Relaxed point defects in AlInSb2 (Pna21)

Each is one defect in a periodic cell, named by the atoms that it adds and removes. Nearby atoms may have rearranged, and its site needn't be the most stable one. Unless it was free, the lattice is the bulk crystal's, which may come from another functional.

Al in place of one Sb atom (Al13In12Sb23, charge -1, atomic moments summing to 0.4 μB), loosely relaxed in r2SCAN+rVV10:
48
Lattice="-7.7229 0 7.361 0 -8.9257 7.361 7.7229 8.9257 7.361" pbc="T T T"
Sb 0.612 1.007 2.622
Al -0.617 -1.122 3.657
Sb -0.514 -0.99 6.332
Sb 3.316 5.461 6.32
Sb -0.668 -5.641 6.497
Sb -4.551 1.208 6.481
Al 3.124 1.253 6.523
Sb -0.724 3.267 6.485
In 0.709 -3.319 7.355
In -3.158 -1.087 7.369
Al 0.696 1.197 7.365
Al 4.462 3.295 7.372
Sb -3.29 -5.507 10.009
Sb 0.535 1.014 10.03
Sb -3.342 3.378 9.991
Sb 4.418 3.411 10.035
Sb 4.56 -1.244 10.148
Sb -7.018 -3.275 10.183
Sb 0.691 -3.274 10.187
Sb -3.184 -1.173 10.174
Sb 0.687 5.637 10.17
Sb 4.568 7.701 10.168
In -4.529 -7.839 11.019
In -0.644 -5.626 11.02
Al -4.469 -3.353 11.025
Al 3.24 -3.383 11.013
In 3.184 1.054 11.026
In -0.713 3.329 11.03
In 7.057 3.326 11.034
Al 3.219 5.555 11.021
Al -0.657 -1.15 11.054
In -4.545 1.101 11.254
Sb -4.388 -3.381 13.691
Sb -0.584 -1.055 13.724
Sb 3.322 5.499 13.686
Sb -0.556 7.89 13.679
Sb 3.171 1.213 13.857
Sb -0.717 3.257 13.863
Al -7.084 -7.801 14.695
Al -3.25 -5.541 14.69
In 0.678 -3.361 14.694
In 4.531 -1.121 14.698
In -3.284 -0.899 14.668
Al 0.636 1.107 14.687
Al 4.52 3.35 14.704
In 0.68 5.578 14.719
Sb 0.56 1.006 17.361
Al -0.652 -1.153 18.372
